Relaxed structures from a DFT study of Cu(C2H4) adsorbed on Cu(111)

They can include metastable forms and reference structures, such as a clean host or a free molecule. Learned potentials proposed many of the starting structures, and made any amorphous part.

A slab (C2Cu65H4), relaxed in rev-vdW-DF2 with the first 32 atoms held:
71
Lattice="10.2041 0 0 -5.102 8.837 0 0 0 22.5" pbc="T T F"
Cu 1.276 0.736 6
Cu 3.826 0.736 6
Cu 6.378 0.736 6
Cu 8.929 0.736 6
Cu 0 2.946 6
Cu 2.551 2.946 6
Cu 5.102 2.946 6
Cu 7.653 2.946 6
Cu -1.276 5.155 6
Cu 1.275 5.155 6
Cu 3.826 5.155 6
Cu 6.378 5.155 6
Cu -2.551 7.364 6
Cu 0 7.364 6
Cu 2.551 7.364 6
Cu 5.102 7.364 6
Cu 0 0 8.083
Cu 2.551 0 8.083
Cu 5.102 0 8.083
Cu 7.653 0 8.083
Cu -1.276 2.209 8.083
Cu 1.275 2.209 8.083
Cu 3.826 2.209 8.083
Cu 6.378 2.209 8.083
Cu -2.551 4.418 8.083
Cu 0 4.418 8.083
Cu 2.551 4.418 8.083
Cu 5.102 4.418 8.083
Cu -3.827 6.628 8.083
Cu -1.276 6.628 8.083
Cu 1.276 6.628 8.083
Cu 3.826 6.628 8.083
Cu 7.619 1.49 10.149
Cu -1.304 3.7 10.136
Cu 6.343 3.698 10.133
Cu -2.581 5.913 10.137
Cu 5.071 5.909 10.149
Cu 1.241 8.119 10.149
Cu -0.033 1.493 10.161
Cu 2.52 1.491 10.156
Cu 5.07 1.494 10.159
Cu 1.242 3.7 10.161
Cu 3.798 3.698 10.162
Cu -0.035 5.911 10.152
Cu 2.517 5.909 10.154
Cu -3.857 8.117 10.16
Cu -1.309 8.119 10.157
Cu 3.793 8.118 10.152
Cu 1.239 0.758 12.221
Cu 3.79 0.758 12.226
Cu 6.337 0.751 12.219
Cu 8.89 0.753 12.215
Cu 7.613 2.948 12.194
Cu -0.046 2.972 12.235
Cu 2.515 2.966 12.22
Cu 5.076 2.973 12.242
Cu -1.305 5.182 12.213
Cu 1.238 5.178 12.218
Cu 3.785 5.178 12.217
Cu 6.326 5.183 12.201
Cu -2.587 7.379 12.232
Cu -0.037 7.389 12.22
Cu 2.51 7.386 12.219
Cu 5.061 7.388 12.214
Cu 7.578 4.403 14.118
C 6.994 4.093 16.09
C -2.013 4.768 16.071
H -1.973 5.857 16.142
H 6.955 3.006 16.194
H -1.061 4.239 16.158
H 6.043 4.624 16.177

A slab (C2Cu65H4), relaxed in rev-vdW-DF2 with the first 32 atoms held:
71
Lattice="10.2041 0 0 -5.102 8.837 0 0 0 22.5" pbc="T T F"
Cu 1.276 0.736 6
Cu 3.826 0.736 6
Cu 6.378 0.736 6
Cu 8.929 0.736 6
Cu 0 2.946 6
Cu 2.551 2.946 6
Cu 5.102 2.946 6
Cu 7.653 2.946 6
Cu -1.276 5.155 6
Cu 1.275 5.155 6
Cu 3.826 5.155 6
Cu 6.378 5.155 6
Cu -2.551 7.364 6
Cu 0 7.364 6
Cu 2.551 7.364 6
Cu 5.102 7.364 6
Cu 0 0 8.083
Cu 2.551 0 8.083
Cu 5.102 0 8.083
Cu 7.653 0 8.083
Cu -1.276 2.209 8.083
Cu 1.275 2.209 8.083
Cu 3.826 2.209 8.083
Cu 6.378 2.209 8.083
Cu -2.551 4.418 8.083
Cu 0 4.418 8.083
Cu 2.551 4.418 8.083
Cu 5.102 4.418 8.083
Cu -3.827 6.628 8.083
Cu -1.276 6.628 8.083
Cu 1.276 6.628 8.083
Cu 3.826 6.628 8.083
Cu 1.243 3.7 10.122
Cu -0.032 5.909 10.149
Cu 2.521 5.911 10.149
Cu -0.032 1.491 10.151
Cu 2.516 1.49 10.151
Cu 5.07 1.491 10.156
Cu 7.623 1.491 10.155
Cu -1.305 3.701 10.151
Cu 3.795 3.704 10.15
Cu 6.346 3.702 10.155
Cu -2.581 5.908 10.161
Cu 5.065 5.909 10.162
Cu -3.861 8.121 10.159
Cu -1.31 8.118 10.153
Cu 1.245 8.118 10.154
Cu 3.796 8.119 10.15
Cu 1.236 0.761 12.235
Cu 3.79 0.755 12.215
Cu 6.341 0.758 12.221
Cu 8.891 0.755 12.22
Cu -0.044 2.962 12.215
Cu 2.523 2.962 12.201
Cu 5.066 2.967 12.216
Cu 7.616 2.967 12.214
Cu -1.309 5.173 12.237
Cu 1.24 5.191 12.198
Cu 3.78 5.172 12.246
Cu 6.338 5.176 12.221
Cu -2.59 7.386 12.221
Cu -0.038 7.388 12.212
Cu 2.516 7.39 12.218
Cu 5.061 7.386 12.224
Cu 1.277 3.736 14.127
H 0.573 2.297 16.145
C 0.634 3.385 16.073
H -0.31 3.93 16.148
C 1.842 4.039 16.106
H 2.782 3.491 16.205
H 1.898 5.125 16.209
